Relaxed structures: I4/mmm CaO2(001) on C2/c BiVO4(010)

5 cells of CaO2(001) on 2 of BiVO4(010), with [2-10] along [100]; the film is strained by −1.1% and −1.3% in the plane and +1.4% along its normal. The learned potential PET-MAD placed the film on the substrate, for up to three pairs of terminations. DFT then relaxed up to 6 Å on each side of the interface, with the rest of the substrate held and the rest of the film rigid, and the same atoms of each slab alone.

The interface (16 Bi, 30 Ca, 124 O and 16 V atoms), relaxed in r2SCAN+rVV10:
186
Lattice="-5.1087 5.1177 0 -5.112 -5.1177 0 0 0 56" pbc="T T F"
O -4.595 -1.139 6.719
O -8.204 1.145 6.714
O -3.094 1.145 6.714
O -4.593 3.979 6.719
Bi -6.381 -2.555 7.69
V -8.945 0.001 7.656
V -3.835 0.001 7.656
Bi -6.38 2.562 7.69
O -7.616 -0.827 8.542
O -2.506 -0.827 8.542
O -5.147 -4.286 8.562
O -5.145 0.831 8.562
O -5.132 -1.796 9.494
O -7.636 1.801 9.501
O -2.525 1.801 9.501
O -5.131 3.321 9.494
V -3.833 -2.56 10.397
Bi -6.386 -0.001 10.399
Bi -1.275 -0.001 10.399
V -3.831 2.557 10.397
O -4.519 -3.791 11.343
O -8.263 -1.323 11.337
O -3.153 -1.323 11.337
O -4.517 1.327 11.343
O -5.676 -1.288 12.445
O -7.1 1.288 12.445
O -1.99 1.288 12.445
O -5.674 3.829 12.445
V -6.389 -2.559 13.367
Bi -8.943 0 13.361
Bi -3.833 0 13.361
V -6.387 2.559 13.367
O -5.112 -3.282 14.282
O -7.666 -1.835 14.282
O -2.555 -1.835 14.282
O -5.11 1.835 14.282
O -5.111 -0.724 15.321
O -7.665 0.723 15.321
O -2.555 0.723 15.321
O -5.109 4.394 15.321
Bi -3.834 -2.559 16.242
V -6.388 0 16.237
V -1.278 0 16.237
Bi -3.832 2.559 16.242
O -5.676 -3.847 17.159
O -7.101 -1.271 17.159
O -1.991 -1.271 17.159
O -5.675 1.271 17.159
O -4.546 -1.271 18.227
O -8.23 1.271 18.227
O -3.12 1.271 18.227
O -4.544 3.847 18.227
Bi -6.389 -2.559 19.144
V -8.943 0 19.149
V -3.833 0 19.149
Bi -6.387 2.559 19.144
O -5.112 -4.394 20.065
O -7.666 -0.724 20.065
O -2.556 -0.723 20.065
O -5.11 0.723 20.065
O -5.111 -1.835 21.103
O -7.665 1.835 21.103
O -2.555 1.835 21.103
O -5.109 3.282 21.103
V -3.834 -2.559 22.019
Bi -6.388 0 22.024
Bi -1.278 0 22.024
V -3.832 2.559 22.019
O -4.547 -3.829 22.941
O -8.231 -1.288 22.941
O -3.12 -1.288 22.941
O -4.545 1.288 22.941
O -5.68 -1.317 24.013
O -1.978 1.331 24.025
O -5.686 3.833 24.025
O -7.072 1.315 24.064
Bi -8.959 0.03 24.947
V -6.396 -2.55 24.959
Bi -3.857 -0.024 24.971
V -6.38 2.587 24.971
O -5.146 -3.323 25.883
O -7.68 -1.786 25.871
O -2.56 -1.816 25.877
O -5.083 1.834 25.884
O -5.101 -0.755 26.781
O -5.113 4.292 26.815
O -2.665 0.759 26.883
O -7.804 0.805 26.96
V -1.381 -0.14 27.694
V -6.315 0.095 27.701
Bi -3.832 2.604 27.709
Bi -3.886 -2.686 27.868
O -5.566 1.365 28.544
O -2.059 -1.415 28.572
O -5.795 -4.169 28.744
O -6.867 -1.035 28.765
O -8.309 1.321 29.991
O -4.227 3.474 30.243
Ca -6.307 2.439 30.761
O -2.342 -0.605 30.932
O -5.162 0.381 30.891
Ca -5.359 -4.697 31.041
O -6.294 -2.637 31.008
Ca -7.332 -0.568 31.096
O -8.427 1.578 31.466
O -4.396 3.581 31.742
Ca -3.275 1.557 31.831
Ca -4.318 -1.47 31.952
O -5.485 0.7 32.321
O -6.49 -2.248 32.438
O -2.195 -0.359 32.396
O -5.257 -4.569 34.205
O -4.253 -1.575 34.226
O -7.421 -0.493 34.212
O -3.326 1.569 34.218
O -6.348 2.567 34.209
Ca -2.209 -0.501 34.831
Ca -6.358 -2.545 34.886
Ca -5.364 0.537 34.859
Ca -4.313 3.612 35.089
Ca -8.371 1.542 35.155
O -5.328 -4.577 35.709
O -4.305 -1.506 35.709
O -7.371 -0.483 35.709
O -3.282 1.564 35.709
O -6.348 2.588 35.709
O -6.351 -2.53 37.564
O -2.262 -0.483 37.564
O -5.328 0.541 37.564
O -8.394 1.565 37.564
O -4.305 3.612 37.564
Ca -5.328 -4.576 38.318
Ca -4.305 -1.505 38.318
Ca -7.371 -0.482 38.318
Ca -3.282 1.565 38.318
Ca -6.348 2.589 38.318
O -6.349 -2.53 39.072
O -2.26 -0.483 39.072
O -5.326 0.541 39.072
O -8.392 1.564 39.072
O -4.303 3.611 39.072
O -5.329 -4.577 40.927
O -4.306 -1.506 40.927
O -7.372 -0.483 40.927
O -3.283 1.565 40.927
O -6.349 2.588 40.927
Ca -6.35 -2.529 41.681
Ca -2.261 -0.482 41.681
Ca -5.327 0.542 41.681
Ca -8.393 1.565 41.681
Ca -4.304 3.612 41.681
O -5.328 -4.577 42.435
O -4.305 -1.506 42.435
O -7.371 -0.483 42.435
O -3.282 1.564 42.435
O -6.348 2.588 42.435
O -6.351 -2.53 44.29
O -2.262 -0.483 44.29
O -5.328 0.541 44.29
O -8.394 1.565 44.29
O -4.305 3.612 44.29
Ca -5.333 -4.574 45.025
Ca -4.31 -1.503 45.025
Ca -7.376 -0.48 45.025
Ca -3.287 1.567 45.025
Ca -6.353 2.591 45.025
O -6.355 -2.525 45.791
O -2.266 -0.477 45.791
O -5.332 0.546 45.791
O -8.398 1.57 45.791
O -4.309 3.617 45.791
O -5.33 -4.583 47.678
O -4.307 -1.512 47.678
O -7.373 -0.489 47.678
O -3.284 1.558 47.678
O -6.35 2.582 47.678
Ca -6.351 -2.535 48.372
Ca -2.262 -0.488 48.372
Ca -5.328 0.536 48.372
Ca -8.394 1.559 48.372
Ca -4.305 3.606 48.372
O -5.327 -4.584 49.19
O -4.304 -1.514 49.19
O -7.37 -0.49 49.19
O -3.281 1.557 49.19
O -6.347 2.581 49.19

The strained slab of I4/mmm CaO2(001) alone (30 Ca and 60 O atoms), relaxed in r2SCAN+rVV10:
90
Lattice="-5.1087 5.1177 0 -5.112 -5.1177 0 0 0 32" pbc="T T F"
O -6.351 -2.481 6.84
O -2.262 -0.434 6.84
O -5.328 0.589 6.84
O -8.394 1.613 6.84
O -4.305 3.66 6.84
Ca -5.331 -4.529 7.646
Ca -4.308 -1.459 7.646
Ca -7.373 -0.435 7.646
Ca -3.284 1.612 7.647
Ca -6.35 2.635 7.647
O -6.352 -2.482 8.347
O -2.263 -0.436 8.347
O -5.329 0.588 8.347
O -8.395 1.611 8.347
O -4.306 3.659 8.347
O -5.331 -4.52 10.216
O -4.308 -1.449 10.216
O -7.373 -0.426 10.216
O -3.284 1.621 10.216
O -6.351 2.644 10.216
Ca -8.394 1.618 10.95
Ca -4.305 3.665 10.948
Ca -6.352 -2.476 10.951
Ca -2.263 -0.429 10.95
Ca -5.328 0.595 10.951
O -5.33 -4.527 11.711
O -4.306 -1.456 11.711
O -7.372 -0.432 11.711
O -3.283 1.615 11.711
O -6.349 2.638 11.711
O -6.352 -2.479 13.566
O -2.263 -0.432 13.566
O -5.329 0.591 13.566
O -8.395 1.615 13.566
O -4.306 3.662 13.566
Ca -5.33 -4.525 14.319
Ca -4.307 -1.455 14.319
Ca -7.373 -0.431 14.319
Ca -3.284 1.616 14.319
Ca -6.35 2.639 14.319
O -6.351 -2.48 15.074
O -2.262 -0.432 15.074
O -5.328 0.591 15.074
O -8.394 1.615 15.074
O -4.305 3.662 15.074
O -5.331 -4.526 16.928
O -4.308 -1.456 16.928
O -7.374 -0.432 16.928
O -3.285 1.615 16.928
O -6.351 2.639 16.928
Ca -6.351 -2.478 17.682
Ca -2.262 -0.431 17.682
Ca -5.328 0.592 17.682
Ca -8.394 1.616 17.682
Ca -4.305 3.663 17.682
O -5.33 -4.527 18.437
O -4.306 -1.456 18.437
O -7.372 -0.432 18.437
O -3.283 1.615 18.437
O -6.349 2.638 18.437
O -6.352 -2.479 20.291
O -2.263 -0.432 20.291
O -5.329 0.591 20.291
O -8.395 1.615 20.291
O -4.306 3.662 20.291
Ca -5.335 -4.524 21.027
Ca -4.311 -1.453 21.027
Ca -7.378 -0.429 21.027
Ca -3.288 1.618 21.027
Ca -6.354 2.641 21.027
O -6.356 -2.474 21.793
O -2.268 -0.427 21.793
O -5.333 0.596 21.793
O -8.399 1.62 21.793
O -4.31 3.667 21.793
O -5.332 -4.532 23.68
O -4.309 -1.462 23.68
O -7.375 -0.438 23.68
O -3.286 1.609 23.68
O -6.352 2.632 23.68
Ca -6.353 -2.484 24.373
Ca -2.264 -0.437 24.373
Ca -5.33 0.586 24.373
Ca -8.395 1.61 24.373
Ca -4.306 3.657 24.373
O -5.329 -4.534 25.192
O -4.306 -1.463 25.192
O -7.372 -0.44 25.192
O -3.283 1.607 25.192
O -6.349 2.631 25.192

The interface (16 Bi, 30 Ca, 124 O and 16 V atoms), relaxed in r2SCAN+rVV10:
186
Lattice="-5.1087 5.1177 0 -5.112 -5.1177 0 0 0 56" pbc="T T F"
O -4.989 -1.79 6.738
O -7.814 1.825 6.708
O -2.704 1.825 6.708
O -4.987 3.327 6.738
V -3.837 -2.558 7.664
Bi -6.379 -0.02 7.695
Bi -1.269 -0.02 7.695
V -3.836 2.559 7.664
O -4.661 -3.889 8.55
O -4.659 1.229 8.55
O -8.112 -1.245 8.561
O -3.001 -1.245 8.561
O -5.63 -1.258 9.507
O -7.146 1.259 9.506
O -2.035 1.259 9.506
O -5.629 3.86 9.507
V -6.392 -2.56 10.406
Bi -8.941 0.001 10.41
Bi -3.83 0.001 10.41
V -6.391 2.558 10.406
O -5.154 -3.247 11.346
O -5.153 1.871 11.346
O -7.625 -1.872 11.351
O -2.515 -1.872 11.351
O -5.111 -0.724 12.438
O -7.665 0.723 12.438
O -2.555 0.723 12.438
O -5.109 4.394 12.438
Bi -3.834 -2.559 13.359
V -6.388 0 13.354
V -1.278 0 13.354
Bi -3.832 2.559 13.359
O -5.676 -3.847 14.276
O -7.101 -1.271 14.276
O -1.991 -1.271 14.276
O -5.675 1.271 14.276
O -4.546 -1.271 15.344
O -8.23 1.271 15.344
O -3.12 1.271 15.344
O -4.544 3.847 15.344
Bi -6.389 -2.559 16.26
V -8.943 0 16.265
V -3.833 0 16.265
Bi -6.387 2.559 16.26
O -5.112 -4.394 17.181
O -7.666 -0.724 17.181
O -2.556 -0.723 17.181
O -5.11 0.723 17.181
O -5.111 -1.835 18.22
O -7.665 1.835 18.22
O -2.555 1.835 18.22
O -5.109 3.282 18.22
V -3.834 -2.559 19.136
Bi -6.388 0 19.141
Bi -1.278 0 19.141
V -3.832 2.559 19.136
O -4.547 -3.829 20.058
O -8.231 -1.288 20.058
O -3.12 -1.288 20.058
O -4.545 1.288 20.058
O -5.676 -1.288 21.126
O -7.1 1.288 21.126
O -1.99 1.288 21.126
O -5.674 3.829 21.126
V -6.389 -2.559 22.048
Bi -8.943 0 22.043
Bi -3.833 0 22.043
V -6.387 2.559 22.048
O -5.112 -3.282 22.964
O -7.666 -1.835 22.964
O -2.555 -1.835 22.964
O -5.11 1.835 22.964
O -5.112 -0.708 24.028
O -2.507 0.706 24.029
O -5.145 4.404 24.018
O -7.634 0.688 24.068
Bi -3.804 -2.541 24.95
V -6.359 -0.008 24.974
V -1.27 0.009 24.965
Bi -3.86 2.586 24.978
O -5.624 -3.825 25.877
O -7.112 -1.302 25.89
O -2.042 -1.237 25.89
O -5.651 1.277 25.88
O -4.661 -1.268 26.823
O -4.587 3.839 26.788
O -3.079 1.392 26.901
O -8.143 1.423 26.983
Bi -6.348 -2.555 27.715
V -8.854 -0.071 27.715
V -3.98 0.107 27.705
Bi -6.527 2.615 27.892
O -7.586 -0.827 28.557
O -5.256 0.782 28.582
O -4.878 -4.643 28.779
O -2.895 -0.599 28.758
O -7.636 1.92 29.992
O -5.487 -2.164 30.263
Ca -6.516 -0.081 30.77
O -8.573 -1.224 30.906
O -4.446 1.07 30.942
O -1.366 -0.094 31.02
Ca -4.412 -4.171 31.108
Ca -3.423 -1.028 31.056
O -7.374 2.046 31.465
O -5.374 -1.994 31.761
Ca -2.285 2.003 31.84
Ca -5.309 3.048 31.965
O -8.251 -0.901 32.335
O -4.201 0.922 32.407
O -0.979 0.102 32.451
O -4.336 -4.081 34.224
O -3.296 -1.133 34.217
O -6.39 -0.035 34.221
O -2.276 2.055 34.229
O -5.415 2.981 34.238
Ca -4.342 0.935 34.842
Ca -8.417 -1.023 34.871
Ca -1.274 -0.028 34.898
Ca -5.347 -2.074 35.099
Ca -7.413 1.989 35.169
O -4.327 -4.131 35.721
O -3.303 -1.061 35.721
O -6.369 -0.037 35.721
O -2.28 2.01 35.721
O -5.346 3.033 35.721
O -5.349 -2.084 37.576
O -8.415 -1.06 37.576
O -1.26 -0.037 37.576
O -4.326 0.987 37.576
O -7.392 2.01 37.576
Ca -4.327 -4.13 38.33
Ca -3.304 -1.06 38.33
Ca -6.37 -0.036 38.33
Ca -2.281 2.011 38.33
Ca -5.347 3.035 38.33
O -5.348 -2.084 39.084
O -8.414 -1.061 39.084
O -1.259 -0.037 39.084
O -4.325 0.986 39.084
O -7.391 2.01 39.084
O -4.328 -4.131 40.939
O -3.305 -1.06 40.939
O -6.371 -0.037 40.939
O -2.282 2.01 40.939
O -5.348 3.034 40.939
Ca -5.348 -2.083 41.692
Ca -8.414 -1.06 41.692
Ca -1.259 -0.036 41.692
Ca -4.325 0.987 41.692
Ca -7.391 2.011 41.692
O -4.327 -4.131 42.447
O -3.303 -1.061 42.447
O -6.369 -0.037 42.447
O -2.28 2.01 42.447
O -5.346 3.033 42.447
O -5.349 -2.084 44.301
O -8.415 -1.06 44.301
O -1.26 -0.037 44.301
O -4.326 0.987 44.301
O -7.392 2.01 44.301
Ca -4.332 -4.128 45.037
Ca -3.308 -1.058 45.037
Ca -6.374 -0.034 45.037
Ca -2.285 2.013 45.037
Ca -5.351 3.036 45.037
O -5.353 -2.079 45.803
O -8.419 -1.055 45.803
O -1.264 -0.032 45.803
O -4.33 0.992 45.803
O -7.396 2.015 45.803
O -4.329 -4.137 47.69
O -3.306 -1.067 47.69
O -6.372 -0.043 47.69
O -2.283 2.004 47.69
O -5.349 3.028 47.69
Ca -5.349 -2.089 48.384
Ca -8.415 -1.066 48.384
Ca -1.26 -0.042 48.384
Ca -4.326 0.982 48.384
Ca -7.392 2.005 48.384
O -4.326 -4.139 49.202
O -3.303 -1.068 49.202
O -6.369 -0.045 49.202
O -2.28 2.003 49.202
O -5.346 3.026 49.202
